Relaxed structures: R-3m NaInSe2(10-14) on I-42d CdSiAs2(110)

4 cells of NaInSe2(10-14) on 3 of CdSiAs2(110), with [1-210] along [1-10]; the film is strained by +4.8% and −1.2% in the plane and −1.0% along its normal. The learned potential PET-MAD placed the film on the substrate, for up to three pairs of terminations. DFT then relaxed up to 6 Å on each side of the interface, with the rest of the substrate held and the rest of the film rigid, and the same atoms of each slab alone.

The interface (66 As, 33 Cd, 32 In, 32 Na, 64 Se and 33 Si atoms), relaxed in r2SCAN+rVV10:
260
Lattice="5.0663 6.6295 0 -15.5457 6.6295 0 0 0 57.6" pbc="T T F"
As -11.065 6.015 6.716
As -4.194 6.015 6.716
As 2.677 6.015 6.716
As -0.189 2.437 7.211
As -8.864 9.067 7.211
As -1.994 9.067 7.211
Cd -4.653 3.59 7.611
Cd 2.218 3.59 7.611
Cd -6.457 10.22 7.611
Si -9.18 6.768 7.667
Si -2.309 6.768 7.667
Si 4.561 6.768 7.667
As -7.665 5.722 9.097
As -0.794 5.722 9.097
As -9.469 12.351 9.097
Cd -12.01 6.607 9.185
Cd -5.139 6.607 9.185
Cd 1.731 6.607 9.185
Si -7.808 3.349 9.255
Si -0.937 3.349 9.255
Si -9.612 9.979 9.255
As -3.169 2.596 9.515
As -11.844 9.225 9.515
As -4.973 9.225 9.515
As 0.249 2.643 11.204
As -8.426 9.272 11.204
As -1.556 9.272 11.204
Si -4.366 3.314 11.401
Si 2.505 3.314 11.401
Cd -15.527 6.646 11.39
Cd -8.656 6.646 11.39
Cd -1.786 6.646 11.39
Si -6.17 9.943 11.401
As -11.121 5.673 11.532
As -4.251 5.673 11.532
As 2.62 5.673 11.532
As -3.356 2.352 13.296
As -12.031 8.982 13.296
As -5.16 8.982 13.296
Cd -7.773 3.315 13.465
Cd -0.902 3.315 13.465
Si -12.11 6.63 13.465
Si -5.24 6.63 13.465
Si 1.631 6.63 13.465
Cd -9.577 9.944 13.465
As -7.488 5.935 13.633
As -0.618 5.935 13.633
As -9.293 12.564 13.633
As -10.924 5.935 15.382
As -4.053 5.935 15.382
As 2.818 5.935 15.382
Si 0 0 15.551
Cd -4.338 3.315 15.551
Cd 2.533 3.315 15.551
Si -8.675 6.629 15.551
Si -1.804 6.63 15.551
Cd -6.142 9.944 15.551
As 0.08 2.352 15.719
As -8.595 8.982 15.719
As -1.725 8.982 15.719
As -7.693 5.667 17.468
As -0.822 5.667 17.468
As -9.497 12.296 17.468
Si -7.773 3.315 17.637
Si -0.902 3.315 17.637
Cd -12.11 6.63 17.637
Cd -5.24 6.63 17.637
Cd 1.631 6.63 17.637
Si -9.577 9.944 17.637
As -3.151 2.62 17.805
As -11.826 9.249 17.805
As -4.955 9.249 17.805
As 0.285 2.62 19.554
As -8.39 9.249 19.554
As -1.52 9.249 19.554
Cd 0 0 19.723
Si -4.338 3.315 19.723
Si 2.533 3.315 19.723
Cd -8.675 6.629 19.723
Cd -1.804 6.63 19.723
Si -6.142 9.944 19.723
As -11.128 5.667 19.891
As -4.258 5.667 19.891
As 2.613 5.667 19.891
As -3.356 2.352 21.64
As -12.031 8.982 21.64
As -5.16 8.982 21.64
Cd -7.773 3.315 21.808
Cd -0.902 3.315 21.808
Si -12.11 6.63 21.808
Si -5.24 6.63 21.808
Si 1.631 6.63 21.808
Cd -9.577 9.944 21.808
As -7.488 5.935 21.977
As -0.618 5.935 21.977
As -9.293 12.564 21.977
As -10.909 5.917 23.668
As -3.99 5.858 23.679
As 2.789 5.955 23.765
Si -8.699 6.649 23.843
Cd 2.462 3.326 23.883
Si -1.759 6.602 23.945
Si 5.061 6.628 23.899
Cd -6.192 9.958 23.854
Cd -4.248 3.232 24.026
As -8.606 8.978 24.02
As -1.675 8.964 24.047
As -0.006 2.365 24.136
As -7.74 5.71 25.743
Cd -5.345 6.721 25.696
As -9.375 12.257 25.711
Si -7.87 3.378 25.837
As -0.781 5.657 25.938
Cd -12.003 6.603 25.928
Si -9.536 9.919 25.963
Cd 1.683 6.669 26.083
As -11.777 9.208 26.059
As -4.999 9.271 26.093
Si -0.89 3.27 26.17
As -3.204 2.655 26.462
As -1.753 9.393 27.836
Cd -8.881 6.709 27.916
As -8.398 9.328 27.932
Si -12.905 9.98 27.947
Si -6.177 10.168 27.917
Cd -10.398 13.2 27.9
As -4.582 5.926 28.045
Cd -2.116 6.753 27.951
As 0.36 2.624 28.076
Si -4.642 3.649 28.166
As -11.277 5.792 28.248
As 2.703 5.641 28.321
Se -11.962 9.001 29.947
Se -5.425 9.425 30.135
Na 0.669 7.128 30.38
In -2.558 9.868 30.415
Se -9.26 12.287 30.395
Se -4.695 3.308 30.484
In -5.135 6.73 30.492
Na -1.94 4.19 30.675
Se -7.864 6.021 30.662
Na -8.742 9.308 30.72
In 3.608 5.155 30.842
Se -2.329 7.119 30.761
Na -11.31 5.762 30.942
In 1.068 1.698 30.986
Se -1.61 1.319 31.104
Se 0.842 4.442 31.198
Se -5.223 6.682 33.288
Se -2.769 9.938 33.28
Na -4.716 3.567 33.541
In -7.965 6.079 33.489
Se -11.728 11.537 33.535
Na -8.84 11.951 33.527
Na -2.142 6.91 33.613
Se -14.196 8.216 33.633
Se -8.209 8.911 33.63
In -1.555 1.177 33.71
In 1.009 4.459 33.747
Se -10.778 5.574 33.697
Na -11.321 8.654 33.683
In -5.438 9.404 33.706
Se -1.813 3.966 33.835
Se 0.771 7.291 33.808
Se -1.489 1.13 36.368
Se 1.045 4.445 36.368
Se -7.995 6.102 36.368
Se -5.462 9.417 36.368
In -1.735 3.923 36.476
In -10.774 5.58 36.476
Na -4.987 6.413 36.478
In 0.798 7.238 36.476
Na -14.027 8.07 36.478
In -8.241 8.895 36.476
Na -2.454 9.728 36.478
Na -11.493 11.385 36.478
Se -4.513 3.404 36.586
Se -1.98 6.719 36.586
Se -11.02 8.377 36.586
Se -8.486 11.691 36.586
Se -1.722 3.934 39.207
Se -10.761 5.591 39.207
Se 0.811 7.249 39.207
Se -8.228 8.906 39.207
Na -1.247 0.93 39.317
In -4.501 3.412 39.315
Na 1.286 4.244 39.317
Na -7.754 5.902 39.317
In -1.968 6.726 39.315
In -11.008 8.384 39.315
Na -5.221 9.217 39.317
In -8.474 11.699 39.315
Se -4.747 6.208 39.425
Se -13.786 7.865 39.425
Se -2.214 9.523 39.425
Se -11.253 11.18 39.425
Se -4.489 3.423 42.046
Se -1.956 6.738 42.046
Se -10.995 8.395 42.046
Se -8.462 11.71 42.046
Na -1.481 3.733 42.155
Na -10.52 5.391 42.155
In -4.735 6.215 42.153
Na 1.052 7.048 42.155
In -13.774 7.873 42.153
Na -7.987 8.706 42.155
In -2.202 9.53 42.153
In -11.241 11.188 42.153
Se -1.007 0.725 42.264
Se 1.526 4.04 42.264
Se -7.513 5.697 42.264
Se -4.98 9.012 42.264
Se -4.722 6.227 44.885
Se -13.762 7.884 44.885
Se -2.189 9.541 44.885
Se -11.228 11.199 44.885
In -0.995 0.732 44.992
Na -4.247 3.222 44.994
In 1.538 4.047 44.992
In -7.501 5.704 44.992
Na -1.714 6.537 44.994
Na -10.754 8.194 44.994
In -4.968 9.019 44.992
Na -8.221 11.509 44.994
Se -1.241 3.529 45.103
Se -10.28 5.186 45.103
Se 1.293 6.843 45.103
Se -7.747 8.501 45.103
Se -0.995 0.728 47.73
Se 1.538 4.043 47.73
Se -7.502 5.7 47.73
Se -4.968 9.015 47.73
Se -4.022 3.032 47.797
In -1.224 3.525 47.838
In -10.264 5.182 47.838
Se -1.488 6.347 47.797
In 1.309 6.84 47.838
Se -10.528 8.004 47.797
In -7.731 8.497 47.838
Se -7.995 11.319 47.797
Na -4.497 6.025 47.906
Na -13.537 7.682 47.906
Na -1.964 9.34 47.906
Na -11.004 10.997 47.906
In -4.147 3.128 50.418
In -1.614 6.443 50.418
In -10.653 8.1 50.418
In -8.12 11.415 50.418
Se -1.315 3.6 50.562
Se -10.355 5.258 50.562
Se 1.218 6.915 50.562
Se -7.822 8.573 50.562
Na -0.776 0.557 50.705
Na 1.757 3.872 50.705
Na -7.282 5.529 50.705
Na -4.749 8.844 50.705
Se -4.231 5.811 50.919
Se -13.27 7.468 50.919
Se -1.698 9.126 50.919
Se -10.737 10.783 50.919

The strained slab of R-3m NaInSe2(10-14) alone (32 In, 32 Na and 64 Se atoms), relaxed in r2SCAN+rVV10:
128
Lattice="5.0663 6.6295 0 -15.5457 6.6295 0 0 0 33.6" pbc="T T F"
Se -5.031 3.845 6.609
Se -2.498 7.16 6.609
Se -11.536 8.819 6.609
Se -9.003 12.135 6.609
Na -1.968 4.114 6.804
Na -11.007 5.773 6.804
Na 0.565 7.428 6.804
Na -8.472 9.09 6.805
Se -1.433 1.067 6.96
Se 1.099 4.382 6.96
Se -7.939 6.041 6.96
Se -5.405 9.356 6.96
In -5.11 6.524 7.109
In -14.148 8.183 7.109
In -2.576 9.839 7.109
In -11.615 11.497 7.109
Na -4.75 3.614 9.621
Na -2.217 6.928 9.619
Na -11.256 8.586 9.621
Na -8.723 11.9 9.621
In -1.52 1.142 9.693
In 1.013 4.456 9.693
In -8.026 6.114 9.693
Se -5.223 6.601 9.729
Se -14.263 8.258 9.729
In -5.493 9.429 9.693
Se -2.69 9.916 9.729
Se -11.73 11.573 9.729
Se -1.75 3.94 9.787
Se -10.789 5.598 9.787
Se 0.783 7.254 9.787
Se -8.256 8.912 9.787
Se -1.501 1.136 12.434
Se 1.032 4.45 12.434
Se -8.007 6.108 12.434
Se -5.474 9.422 12.434
In -1.747 3.928 12.542
In -10.787 5.585 12.542
Na -5 6.418 12.544
In 0.786 7.243 12.542
Na -14.039 8.075 12.544
In -8.254 8.9 12.542
Na -2.467 9.733 12.544
Na -11.506 11.39 12.544
Se -4.526 3.41 12.652
Se -1.993 6.724 12.652
Se -11.032 8.382 12.652
Se -8.499 11.697 12.652
Se -1.735 3.939 15.273
Se -10.774 5.597 15.273
Se 0.798 7.254 15.273
Se -8.241 8.911 15.273
Na -1.26 0.935 15.383
In -4.514 3.417 15.381
Na 1.273 4.25 15.383
Na -7.766 5.907 15.383
In -1.981 6.732 15.381
In -11.02 8.389 15.381
Na -5.233 9.222 15.383
In -8.487 11.704 15.381
Se -4.759 6.213 15.491
Se -13.799 7.871 15.491
Se -2.226 9.528 15.491
Se -11.265 11.185 15.491
Se -4.501 3.428 18.112
Se -1.968 6.743 18.112
Se -11.008 8.4 18.112
Se -8.474 11.715 18.112
Na -1.494 3.739 18.222
Na -10.533 5.396 18.222
In -4.747 6.221 18.22
Na 1.04 7.053 18.222
In -13.787 7.878 18.22
Na -8 8.711 18.222
In -2.214 9.536 18.22
In -11.254 11.193 18.22
Se -1.02 0.73 18.33
Se 1.514 4.045 18.33
Se -7.526 5.702 18.33
Se -4.993 9.017 18.33
Se -4.735 6.232 20.951
Se -13.774 7.889 20.951
Se -2.202 9.547 20.951
Se -11.241 11.204 20.951
In -1.008 0.738 21.058
Na -4.26 3.228 21.061
In 1.525 4.052 21.058
In -7.514 5.71 21.058
Na -1.727 6.542 21.061
Na -10.766 8.2 21.061
In -4.981 9.024 21.058
Na -8.233 11.514 21.061
Se -1.253 3.534 21.169
Se -10.293 5.191 21.169
Se 1.28 6.849 21.169
Se -7.759 8.506 21.169
Se -1.008 0.733 23.796
Se 1.525 4.048 23.796
Se -7.514 5.705 23.796
Se -4.981 9.02 23.796
Se -4.034 3.037 23.864
In -1.237 3.53 23.904
In -10.276 5.187 23.904
Se -1.501 6.352 23.864
In 1.296 6.845 23.904
Se -10.54 8.009 23.864
In -7.743 8.502 23.904
Se -8.007 11.324 23.864
Na -4.51 6.03 23.972
Na -13.549 7.688 23.972
Na -1.977 9.345 23.972
Na -11.016 11.002 23.972
In -4.16 3.133 26.485
In -1.627 6.448 26.485
In -10.666 8.105 26.485
In -8.133 11.42 26.485
Se -1.328 3.606 26.628
Se -10.367 5.263 26.628
Se 1.205 6.92 26.628
Se -7.834 8.578 26.628
Na -0.788 0.562 26.771
Na 1.745 3.877 26.771
Na -7.295 5.535 26.771
Na -4.762 8.849 26.771
Se -4.244 5.816 26.985
Se -13.283 7.474 26.985
Se -1.71 9.131 26.985
Se -10.75 10.788 26.985
